Relaxed structures from a DFT study of these cases:
- the reaction Al* + 3 F* → AlF3(g) at the added Al atom (originally bonded to 5 F) on α-AlF3(01-12) with one added AlF3 unit
- the reaction Al* + 3 F* + NH3(g) → AlF3(NH3)(g) at the added Al atom (originally bonded to 5 F) on α-AlF3(01-12) with one added AlF3 unit
- the reaction Al(NH3)* + 3 F* → AlF3(NH3)(g) at the added Al atom (originally bonded to 5 F) on α-AlF3(01-12) with one added AlF3 unit
- the reaction Al* + NH3(g) → Al(NH3)* at the added Al atom (originally bonded to 5 F) on α-AlF3(01-12) with one added AlF3 unit
- the etch reaction AlF3(s) + NH3(g) → AlF3(NH3)(g) of bulk AlF3 (R-3c)
- the added Al atom (originally bonded to 5 F) carrying 1 NH3 on α-AlF3(01-12) with one added AlF3 unit

They can include metastable forms and reference structures, such as a clean host or a free molecule. Learned potentials proposed many of the starting structures, and made any amorphous part.

A slab (49 Al, 147 F, 3 H and 1 N atoms), relaxed in r2SCAN+rVV10 with the first 56 atoms held:
200
Lattice="13.872 0 0 0.5614 13.8607 0 0 0 32.5" pbc="T T F"
F 6.68 0.451 6
F 13.616 0.451 6.001
F 3.353 3.916 6
F 10.285 3.914 6.001
F 6.958 7.379 6.001
F 13.898 7.383 6
F 3.633 10.847 6
F 10.57 10.849 6.001
F 1.965 0.369 7.363
F 8.901 0.369 7.363
F 3.991 1.794 7.396
F 10.927 1.794 7.397
F 5.574 3.834 7.363
F 12.509 3.834 7.362
F 0.663 5.26 7.395
F 7.6 5.259 7.396
F 2.246 7.3 7.363
F 9.181 7.299 7.362
F 4.272 8.725 7.396
F 11.207 8.725 7.395
F 5.854 10.765 7.363
F 12.791 10.765 7.363
F 0.944 12.19 7.396
F 7.88 12.19 7.396
Al 0.153 0.141 7.579
Al 7.089 0.141 7.579
Al 3.762 3.606 7.579
Al 10.697 3.606 7.58
Al 0.434 7.072 7.579
Al 7.37 7.071 7.579
Al 4.042 10.536 7.579
Al 10.978 10.537 7.579
Al 3.605 0.18 7.966
Al 10.541 0.18 7.967
Al 0.277 3.646 7.966
Al 7.214 3.645 7.967
Al 3.886 7.111 7.966
Al 10.822 7.111 7.965
Al 0.559 10.576 7.966
Al 7.494 10.576 7.966
F 6.93 1.913 8.076
F 13.866 1.913 8.076
F 2.002 3.298 8.083
F 8.938 3.297 8.086
F 3.603 5.378 8.076
F 10.539 5.378 8.075
F 5.611 6.763 8.085
F 12.546 6.763 8.082
F 7.211 8.843 8.075
F 14.147 8.843 8.077
F 2.283 10.227 8.084
F 9.219 10.228 8.083
F 3.883 12.308 8.076
F 10.819 12.308 8.077
F 5.891 13.693 8.084
F 12.827 13.693 8.084
F 4.142 3.341 9.422
F 11.073 3.342 9.425
F 0.811 6.801 9.418
F 7.747 6.807 9.426
F 4.425 10.266 9.419
F 11.353 10.27 9.423
F 8.038 13.735 9.42
F 1.076 13.755 9.459
F 3.288 0.613 9.606
F 10.247 0.604 9.621
F 6.898 4.069 9.616
F 13.837 4.054 9.618
F 3.573 7.526 9.616
F 10.505 7.534 9.614
F 7.185 10.998 9.616
F 14.115 10.997 9.613
F 5.468 0.607 10.843
F 12.4 0.599 10.946
F 0.669 2.011 10.937
F 7.606 2.019 10.889
F 2.13 4.065 10.874
F 9.06 4.067 10.875
F 4.274 5.476 10.893
F 11.206 5.484 10.885
F 5.735 7.524 10.882
F 12.668 7.531 10.874
F 0.948 8.94 10.865
F 7.884 8.947 10.89
F 2.414 10.985 10.87
F 9.344 10.994 10.888
F 4.571 12.407 10.877
F 11.494 12.413 10.887
Al 7.212 0.278 11.136
Al 3.877 3.739 11.138
Al 10.813 3.743 11.142
Al 0.549 7.206 11.133
Al 7.487 7.209 11.143
Al 4.163 10.666 11.135
Al 11.1 10.674 11.14
Al 0.283 0.269 11.22
Al 3.754 0.282 11.318
Al 0.699 10.667 11.343
Al 10.683 0.282 11.364
Al 0.413 3.745 11.355
Al 7.35 3.748 11.35
Al 4.02 7.206 11.353
Al 10.957 7.213 11.351
Al 7.63 10.678 11.355
F 3.498 2.042 11.605
F 10.42 2.048 11.617
F 5.597 3.42 11.612
F 12.527 3.429 11.616
F 7.1 5.51 11.617
F 14.029 5.513 11.6
F 2.266 6.883 11.611
F 9.203 6.889 11.615
F 3.774 8.965 11.607
F 10.706 8.975 11.615
F 5.88 10.346 11.609
F 12.814 10.342 11.608
F 7.377 12.442 11.612
F 14.325 12.415 11.624
F 2.583 13.794 11.609
F 9.484 13.817 11.608
F 6.902 0.737 12.883
F 3.572 4.178 12.888
F 10.488 4.211 12.877
F 7.179 7.673 12.883
F 14.11 7.675 12.869
F 3.861 11.105 12.869
F 10.792 11.141 12.876
F 4.234 0.062 13.02
F 13.898 0.67 12.967
F 11.026 0.009 13.088
F 0.818 3.522 13.064
F 7.735 3.481 13.073
F 4.409 6.927 13.073
F 11.342 6.94 13.072
F 1.091 10.353 13.056
F 7.998 10.411 13.082
F 2.186 0.707 14.264
F 11.182 2.155 14.435
F 5.714 4.113 14.404
F 12.642 4.137 14.389
F 0.938 5.624 14.413
F 7.862 5.613 14.429
F 2.394 7.575 14.406
F 9.328 7.565 14.43
F 4.545 9.066 14.389
F 11.479 9.076 14.406
F 12.946 11.024 14.414
F 1.244 12.485 14.352
F 8.112 12.54 14.423
Al 7.299 0.416 14.537
F 9.041 0.617 14.483
Al 3.971 3.906 14.545
Al 10.908 3.891 14.525
Al 0.65 7.354 14.517
Al 7.584 7.351 14.532
Al 4.251 10.798 14.532
Al 11.2 10.813 14.521
F 5.993 11.019 14.49
F 4.275 2.159 14.568
Al 0.453 0.383 14.709
Al 3.872 0.392 14.801
Al 10.838 0.395 14.929
Al 0.531 3.876 14.896
Al 7.478 3.867 14.91
Al 4.154 7.342 14.911
Al 11.096 7.332 14.914
Al 0.844 10.794 14.874
Al 7.769 10.789 14.935
F 4.102 12.493 14.953
F 5.652 0.116 15.132
F 12.604 0.072 15.075
F 0.22 2.119 15.055
F 7.164 2.067 15.121
F 2.346 3.581 15.114
F 9.276 3.57 15.104
F 3.852 5.545 15.148
F 10.777 5.536 15.141
F 5.955 7.031 15.105
F 12.895 7.029 15.094
F 0.525 8.995 15.131
F 7.463 8.991 15.146
F 2.635 10.471 15.112
F 9.569 10.484 15.084
F 11.073 12.444 15.154
F 0.985 0.111 16.403
F 3.444 0.625 16.472
F 10.565 0.805 16.522
F 0.233 4.304 16.478
F 7.166 4.258 16.496
F 3.851 7.778 16.487
F 10.82 7.768 16.495
F 0.53 11.174 16.486
F 7.526 11.208 16.523
F 3.581 12.164 17.477
Al 2.782 13.623 17.682
H 0.872 12.038 18.103
N 1.295 12.757 18.694
F 2.492 0.938 18.816
H 0.568 13.403 18.983
H 1.645 12.307 19.533

A slab (49 Al, 147 F, 3 H and 1 N atoms), relaxed in r2SCAN+rVV10 with the first 56 atoms held:
200
Lattice="13.872 0 0 0.5614 13.8607 0 0 0 32.5" pbc="T T F"
F 6.68 0.451 6
F 13.616 0.451 6.001
F 3.353 3.916 6
F 10.285 3.914 6.001
F 6.958 7.379 6.001
F 13.898 7.383 6
F 3.633 10.847 6
F 10.57 10.849 6.001
F 1.965 0.369 7.363
F 8.901 0.369 7.363
F 3.991 1.794 7.396
F 10.927 1.794 7.397
F 5.574 3.834 7.363
F 12.509 3.834 7.362
F 0.663 5.26 7.395
F 7.6 5.259 7.396
F 2.246 7.3 7.363
F 9.181 7.299 7.362
F 4.272 8.725 7.396
F 11.207 8.725 7.395
F 5.854 10.765 7.363
F 12.791 10.765 7.363
F 0.944 12.19 7.396
F 7.88 12.19 7.396
Al 0.153 0.141 7.579
Al 7.089 0.141 7.579
Al 3.762 3.606 7.579
Al 10.697 3.606 7.58
Al 0.434 7.072 7.579
Al 7.37 7.071 7.579
Al 4.042 10.536 7.579
Al 10.978 10.537 7.579
Al 3.605 0.18 7.966
Al 10.541 0.18 7.967
Al 0.277 3.646 7.966
Al 7.214 3.645 7.967
Al 3.886 7.111 7.966
Al 10.822 7.111 7.965
Al 0.559 10.576 7.966
Al 7.494 10.576 7.966
F 6.93 1.913 8.076
F 13.866 1.913 8.076
F 2.002 3.298 8.083
F 8.938 3.297 8.086
F 3.603 5.378 8.076
F 10.539 5.378 8.075
F 5.611 6.763 8.085
F 12.546 6.763 8.082
F 7.211 8.843 8.075
F 14.147 8.843 8.077
F 2.283 10.227 8.084
F 9.219 10.228 8.083
F 3.883 12.308 8.076
F 10.819 12.308 8.077
F 5.891 13.693 8.084
F 12.827 13.693 8.084
F 4.109 3.345 9.443
F 11.046 3.348 9.421
F 0.805 6.802 9.415
F 7.749 6.807 9.426
F 4.418 10.264 9.421
F 11.346 10.268 9.423
F 8.035 13.737 9.422
F 1.074 13.761 9.464
F 3.298 0.615 9.61
F 10.245 0.608 9.619
F 6.956 4.071 9.623
F 13.897 4.05 9.616
F 3.561 7.546 9.607
F 10.505 7.53 9.615
F 7.175 10.995 9.617
F 14.116 10.975 9.619
F 4.278 5.482 10.847
F 4.569 12.399 10.849
F 5.474 0.603 10.857
F 7.653 2.013 10.903
F 11.212 5.483 10.899
F 5.735 7.533 10.858
F 12.664 7.539 10.891
F 0.932 8.916 10.895
F 7.875 8.949 10.902
F 2.402 10.973 10.885
F 9.332 10.995 10.884
F 11.487 12.408 10.879
F 12.402 0.594 10.951
F 0.698 2.005 10.992
F 9.091 4.096 10.964
Al 7.216 0.28 11.142
F 2.136 4.045 11.058
Al 0.544 7.188 11.135
Al 7.478 7.205 11.141
Al 4.153 10.671 11.138
Al 11.087 10.674 11.139
Al 0.284 0.253 11.232
Al 3.921 3.735 11.182
Al 10.826 3.735 11.153
Al 3.76 0.268 11.328
Al 4.019 7.207 11.329
Al 10.677 0.279 11.354
Al 0.393 3.734 11.357
Al 7.377 3.742 11.374
Al 10.949 7.215 11.35
Al 0.687 10.647 11.357
Al 7.619 10.68 11.357
F 12.523 3.36 11.499
F 3.523 2.023 11.638
F 10.405 2.044 11.625
F 5.651 3.367 11.561
F 7.091 5.506 11.625
F 13.998 5.5 11.555
F 2.265 6.866 11.595
F 9.196 6.886 11.613
F 3.766 8.975 11.607
F 10.689 8.976 11.611
F 12.797 10.336 11.609
F 5.867 10.354 11.623
F 7.373 12.444 11.617
F 14.316 12.396 11.619
F 2.586 13.774 11.603
F 9.481 13.802 11.607
F 6.892 0.741 12.897
F 3.84 4.237 12.891
F 10.726 4.193 12.94
F 14.102 7.523 12.912
F 7.165 7.663 12.882
F 10.764 11.133 12.878
F 3.844 11.166 12.883
F 0.037 0.644 12.974
F 4.433 6.98 13.037
F 4.787 13.788 13.027
F 7.773 3.486 13.102
F 0.424 3.647 13.14
F 11.325 6.964 13.074
F 1.071 10.26 13.055
F 7.984 10.425 13.09
F 11.567 13.842 13.068
F 1.225 12.387 14.211
F 2.195 0.635 14.254
F 4.377 2.092 14.281
F 2.354 7.506 14.327
F 11.274 2.137 14.36
F 9.304 7.599 14.418
F 4.511 9.098 14.399
F 12.917 10.995 14.374
Al 7.293 0.435 14.55
F 9.043 0.625 14.463
F 2.331 3.429 14.525
F 5.814 4.136 14.498
F 7.9 5.626 14.473
Al 7.562 7.353 14.535
F 11.443 9.077 14.454
Al 4.231 10.845 14.536
Al 11.178 10.82 14.527
F 5.971 11.055 14.47
F 8.091 12.558 14.454
Al 10.987 3.848 14.621
Al 4.077 3.86 14.619
Al 0.635 7.302 14.578
Al 0.446 0.234 14.712
Al 3.876 0.433 14.778
Al 10.841 0.385 14.892
Al 0.645 3.716 14.949
F 0.891 5.543 14.909
Al 4.126 7.335 14.859
Al 11.053 7.338 14.908
Al 0.815 10.761 14.874
Al 7.745 10.798 14.933
Al 7.541 3.871 14.961
F 3.791 5.57 15.014
F 13.132 13.855 15.008
F 0.236 2.011 15.08
F 9.346 3.519 15.114
F 10.777 5.532 15.093
F 5.931 7.033 15.1
F 12.852 7.022 15.102
F 7.428 9 15.142
F 2.632 10.501 15.135
F 9.54 10.498 15.097
F 5.64 0.144 15.189
F 7.194 2.068 15.169
F 12.708 4.037 15.152
F 0.536 8.945 15.153
F 11.041 12.448 15.162
F 4.132 12.529 15.176
F 1.474 13.743 16.306
F 3.412 1.118 16.424
F 3.95 3.502 16.359
F 3.768 7.752 16.433
F 10.592 0.888 16.467
F 10.767 7.694 16.51
F 0.472 11.135 16.456
F 7.471 11.203 16.525
F 7.348 4.256 16.566
F 1.341 3.555 16.678
Al 2.772 2.583 17.366
H 1.072 0.724 17.672
N 1.499 1.426 18.3
H 0.762 1.959 18.749
F 3.44 3.104 18.786
H 1.983 0.931 19.043

A slab (49 Al, 147 F, 3 H and 1 N atoms), relaxed in r2SCAN+rVV10 with the first 56 atoms held:
200
Lattice="13.872 0 0 0.5614 13.8607 0 0 0 32.5" pbc="T T F"
F 6.68 0.451 6
F 13.616 0.451 6.001
F 3.353 3.916 6
F 10.285 3.914 6.001
F 6.958 7.379 6.001
F 13.898 7.383 6
F 3.633 10.847 6
F 10.57 10.849 6.001
F 1.965 0.369 7.363
F 8.901 0.369 7.363
F 3.991 1.794 7.396
F 10.927 1.794 7.397
F 5.574 3.834 7.363
F 12.509 3.834 7.362
F 0.663 5.26 7.395
F 7.6 5.259 7.396
F 2.246 7.3 7.363
F 9.181 7.299 7.362
F 4.272 8.725 7.396
F 11.207 8.725 7.395
F 5.854 10.765 7.363
F 12.791 10.765 7.363
F 0.944 12.19 7.396
F 7.88 12.19 7.396
Al 0.153 0.141 7.579
Al 7.089 0.141 7.579
Al 3.762 3.606 7.579
Al 10.697 3.606 7.58
Al 0.434 7.072 7.579
Al 7.37 7.071 7.579
Al 4.042 10.536 7.579
Al 10.978 10.537 7.579
Al 3.605 0.18 7.966
Al 10.541 0.18 7.967
Al 0.277 3.646 7.966
Al 7.214 3.645 7.967
Al 3.886 7.111 7.966
Al 10.822 7.111 7.965
Al 0.559 10.576 7.966
Al 7.494 10.576 7.966
F 6.93 1.913 8.076
F 13.866 1.913 8.076
F 2.002 3.298 8.083
F 8.938 3.297 8.086
F 3.603 5.378 8.076
F 10.539 5.378 8.075
F 5.611 6.763 8.085
F 12.546 6.763 8.082
F 7.211 8.843 8.075
F 14.147 8.843 8.077
F 2.283 10.227 8.084
F 9.219 10.228 8.083
F 3.883 12.308 8.076
F 10.819 12.308 8.077
F 5.891 13.693 8.084
F 12.827 13.693 8.084
F 4.109 3.345 9.443
F 11.046 3.348 9.421
F 0.806 6.802 9.415
F 7.75 6.807 9.425
F 4.418 10.264 9.421
F 11.346 10.268 9.423
F 8.035 13.737 9.423
F 1.074 13.762 9.465
F 3.299 0.615 9.61
F 10.246 0.608 9.619
F 6.955 4.071 9.623
F 13.896 4.05 9.616
F 3.561 7.546 9.607
F 10.506 7.53 9.615
F 7.175 10.995 9.617
F 14.116 10.975 9.619
F 4.278 5.482 10.847
F 4.569 12.399 10.85
F 5.474 0.603 10.858
F 7.652 2.013 10.903
F 11.211 5.483 10.899
F 5.735 7.533 10.857
F 12.664 7.539 10.891
F 0.932 8.916 10.895
F 7.875 8.949 10.901
F 2.402 10.973 10.885
F 9.332 10.995 10.884
F 11.487 12.408 10.879
F 12.401 0.594 10.952
F 0.697 2.005 10.991
F 9.091 4.096 10.963
Al 7.215 0.28 11.142
F 2.136 4.046 11.056
Al 0.544 7.188 11.135
Al 7.478 7.205 11.141
Al 4.153 10.671 11.138
Al 11.087 10.674 11.139
Al 0.284 0.253 11.232
Al 3.92 3.735 11.181
Al 10.826 3.735 11.152
Al 3.76 0.268 11.328
Al 4.019 7.207 11.329
Al 10.677 0.279 11.355
Al 0.393 3.734 11.356
Al 7.377 3.742 11.374
Al 10.949 7.215 11.35
Al 0.687 10.647 11.357
Al 7.619 10.68 11.357
F 12.523 3.36 11.499
F 3.523 2.023 11.637
F 10.404 2.044 11.624
F 5.65 3.367 11.562
F 7.091 5.506 11.625
F 13.998 5.5 11.555
F 2.265 6.866 11.595
F 9.196 6.886 11.613
F 3.766 8.975 11.607
F 10.689 8.976 11.611
F 12.797 10.336 11.608
F 5.867 10.354 11.622
F 7.373 12.444 11.617
F 14.316 12.396 11.62
F 2.586 13.774 11.603
F 9.481 13.802 11.608
F 6.893 0.741 12.898
F 3.838 4.238 12.89
F 10.725 4.191 12.94
F 14.103 7.523 12.913
F 7.164 7.664 12.881
F 10.764 11.131 12.878
F 3.844 11.165 12.883
F 0.037 0.645 12.974
F 4.432 6.98 13.037
F 4.787 13.788 13.027
F 7.774 3.485 13.102
F 0.425 3.647 13.14
F 11.327 6.964 13.074
F 1.072 10.261 13.055
F 7.983 10.426 13.09
F 11.565 13.843 13.069
F 1.227 12.388 14.212
F 2.195 0.636 14.255
F 4.377 2.092 14.281
F 2.355 7.508 14.332
F 11.273 2.136 14.363
F 9.305 7.601 14.414
F 4.51 9.098 14.399
F 12.916 10.995 14.371
F 9.042 0.625 14.467
F 2.331 3.428 14.525
F 5.813 4.136 14.494
F 7.902 5.626 14.467
Al 7.563 7.353 14.532
F 11.443 9.077 14.459
Al 4.23 10.844 14.536
Al 11.177 10.82 14.527
F 5.97 11.055 14.471
F 8.089 12.558 14.458
Al 7.292 0.436 14.552
Al 10.986 3.847 14.621
Al 4.077 3.86 14.617
Al 0.635 7.303 14.579
Al 0.447 0.235 14.713
Al 3.875 0.434 14.778
Al 10.841 0.384 14.894
Al 0.645 3.717 14.948
F 0.891 5.543 14.907
Al 4.128 7.334 14.859
Al 11.052 7.337 14.908
Al 0.814 10.762 14.874
Al 7.744 10.797 14.934
Al 7.541 3.873 14.959
F 3.79 5.57 15.013
F 13.133 13.854 15.006
F 0.236 2.012 15.081
F 9.345 3.519 15.115
F 12.707 4.038 15.149
F 10.777 5.531 15.09
F 5.933 7.03 15.096
F 12.852 7.023 15.103
F 7.428 8.999 15.141
F 2.631 10.502 15.137
F 9.54 10.498 15.097
F 5.639 0.145 15.191
F 7.193 2.07 15.171
F 0.535 8.946 15.153
F 11.041 12.447 15.162
F 4.132 12.53 15.174
F 1.474 13.746 16.309
F 3.41 1.12 16.425
F 3.95 3.504 16.358
F 3.781 7.749 16.436
F 10.596 0.883 16.47
F 10.761 7.686 16.51
F 0.468 11.137 16.455
F 7.468 11.198 16.527
F 7.344 4.267 16.562
F 1.341 3.559 16.677
Al 2.772 2.586 17.364
H 1.076 0.723 17.68
N 1.493 1.437 18.301
H 0.747 1.975 18.731
F 3.446 3.098 18.784
H 1.973 0.963 19.061

A slab (49 Al, 147 F, 3 H and 1 N atoms), relaxed in r2SCAN+rVV10 with the first 56 atoms held:
200
Lattice="13.872 0 0 0.5614 13.8607 0 0 0 32.5" pbc="T T F"
F 6.68 0.451 6
F 13.616 0.451 6.001
F 3.353 3.916 6
F 10.285 3.914 6.001
F 6.958 7.379 6.001
F 13.898 7.383 6
F 3.633 10.847 6
F 10.57 10.849 6.001
F 1.965 0.369 7.363
F 8.901 0.369 7.363
F 3.991 1.794 7.396
F 10.927 1.794 7.397
F 5.574 3.834 7.363
F 12.509 3.834 7.362
F 0.663 5.26 7.395
F 7.6 5.259 7.396
F 2.246 7.3 7.363
F 9.181 7.299 7.362
F 4.272 8.725 7.396
F 11.207 8.725 7.395
F 5.854 10.765 7.363
F 12.791 10.765 7.363
F 0.944 12.19 7.396
F 7.88 12.19 7.396
Al 0.153 0.141 7.579
Al 7.089 0.141 7.579
Al 3.762 3.606 7.579
Al 10.697 3.606 7.58
Al 0.434 7.072 7.579
Al 7.37 7.071 7.579
Al 4.042 10.536 7.579
Al 10.978 10.537 7.579
Al 3.605 0.18 7.966
Al 10.541 0.18 7.967
Al 0.277 3.646 7.966
Al 7.214 3.645 7.967
Al 3.886 7.111 7.966
Al 10.822 7.111 7.965
Al 0.559 10.576 7.966
Al 7.494 10.576 7.966
F 6.93 1.913 8.076
F 13.866 1.913 8.076
F 2.002 3.298 8.083
F 8.938 3.297 8.086
F 3.603 5.378 8.076
F 10.539 5.378 8.075
F 5.611 6.763 8.085
F 12.546 6.763 8.082
F 7.211 8.843 8.075
F 14.147 8.843 8.077
F 2.283 10.227 8.084
F 9.219 10.228 8.083
F 3.883 12.308 8.076
F 10.819 12.308 8.077
F 5.891 13.693 8.084
F 12.827 13.693 8.084
F 4.114 3.349 9.449
F 11.053 3.347 9.421
F 0.809 6.803 9.413
F 7.746 6.803 9.425
F 4.421 10.258 9.418
F 11.352 10.269 9.422
F 8.039 13.734 9.418
F 1.07 13.764 9.474
F 3.304 0.607 9.613
F 10.259 0.612 9.62
F 6.934 4.068 9.622
F 13.863 4.07 9.605
F 3.562 7.527 9.612
F 10.497 7.536 9.611
F 7.179 10.996 9.615
F 14.117 10.988 9.619
F 5.476 0.597 10.86
F 7.642 2.017 10.889
F 9.076 4.088 10.943
F 4.269 5.47 10.894
F 11.203 5.487 10.886
F 5.729 7.521 10.866
F 12.66 7.54 10.868
F 0.937 8.932 10.887
F 7.876 8.941 10.889
F 2.407 10.977 10.877
F 9.341 10.993 10.878
F 4.575 12.394 10.855
F 11.499 12.412 10.878
F 12.411 0.608 10.972
F 0.685 2.015 10.964
F 2.132 4.055 11.002
Al 7.221 0.276 11.134
Al 10.815 3.741 11.143
Al 0.54 7.204 11.125
Al 7.477 7.202 11.14
Al 4.159 10.665 11.132
Al 11.095 10.678 11.139
Al 3.904 3.724 11.196
Al 0.293 0.265 11.253
Al 3.763 0.262 11.338
Al 0.393 3.746 11.32
Al 4.014 7.201 11.34
Al 10.947 7.219 11.343
Al 10.688 0.282 11.358
Al 7.363 3.74 11.371
Al 0.693 10.665 11.359
Al 7.628 10.674 11.351
F 12.519 3.397 11.534
F 3.512 2.018 11.633
F 10.409 2.049 11.622
F 5.633 3.379 11.589
F 7.092 5.504 11.623
F 14.004 5.513 11.567
F 2.255 6.877 11.604
F 9.195 6.887 11.614
F 3.77 8.965 11.605
F 10.696 8.979 11.611
F 5.876 10.343 11.612
F 12.805 10.34 11.61
F 7.385 12.437 11.616
F 14.319 12.41 11.639
F 2.59 13.776 11.608
F 9.493 13.803 11.596
F 6.926 0.749 12.871
F 3.752 4.169 12.935
F 10.648 4.213 12.915
F 14.083 7.594 12.884
F 7.156 7.655 12.883
F 3.848 11.128 12.87
F 10.779 11.142 12.878
F 0.083 0.668 13.006
F 4.772 13.805 13.036
F 7.739 3.494 13.108
F 0.536 3.602 13.078
F 4.412 6.953 13.053
F 11.335 6.959 13.065
F 1.076 10.32 13.065
F 8.015 10.387 13.071
F 11.589 13.854 13.07
F 2.217 0.656 14.349
F 2.35 7.544 14.348
F 1.262 12.444 14.331
F 9.074 0.645 14.443
F 4.366 2.092 14.378
F 11.258 2.167 14.364
F 9.301 7.597 14.388
F 4.532 9.059 14.416
F 11.462 9.084 14.43
F 6 11.012 14.413
F 12.932 11.024 14.404
F 8.188 12.526 14.384
Al 7.338 0.404 14.514
F 7.881 5.614 14.499
Al 7.558 7.347 14.535
Al 0.617 7.358 14.539
Al 4.251 10.8 14.517
Al 11.193 10.831 14.528
Al 10.927 3.874 14.586
F 5.768 4.127 14.555
F 2.291 3.434 14.717
Al 4.039 3.819 14.67
F 0.876 5.589 14.701
Al 0.477 0.308 14.79
Al 3.924 0.369 14.842
Al 10.859 0.4 14.897
Al 0.565 3.795 14.852
Al 4.12 7.313 14.87
Al 11.047 7.352 14.893
Al 0.835 10.793 14.903
Al 7.767 10.793 14.902
F 12.591 0.037 15.023
Al 7.509 3.849 14.974
F 12.664 4.129 14.974
F 3.756 5.541 15.042
F 5.722 0.036 15.079
F 0.198 2.104 15.097
F 9.312 3.519 15.12
F 10.727 5.551 15.09
F 5.925 7.013 15.102
F 12.85 7.034 15.101
F 0.51 8.979 15.148
F 7.439 8.99 15.15
F 2.64 10.453 15.113
F 9.563 10.481 15.1
F 4.145 12.443 15.129
F 7.19 2.042 15.151
F 11.051 12.461 15.16
F 0.868 0.12 16.445
F 3.735 0.788 16.469
F 10.587 0.896 16.468
F 3.831 3.561 16.54
F 3.776 7.694 16.457
F 10.756 7.719 16.492
F 0.511 11.146 16.493
F 7.475 11.234 16.481
F 7.312 4.222 16.585
F 0.994 3.964 16.665
H 1.5 1.159 17.491
Al 2.436 3.507 17.565
H 2.922 1.212 18.236
N 2.057 1.749 18.159
F 2.587 4.505 18.844
H 1.585 1.735 19.06

A molecule (1 Al, 3 F, 3 H and 1 N atoms), relaxed in r2SCAN+rVV10:
8
pbc="F F F"
Al 0.174 -0.859 0.512
F 1.374 -1.532 -0.406
F -1.314 -1.578 0.426
F 0.62 -0.256 1.988
N -0.166 0.824 -0.491
H 0.444 0.899 -1.299
H -0.007 1.638 0.093
H -1.125 0.864 -0.823
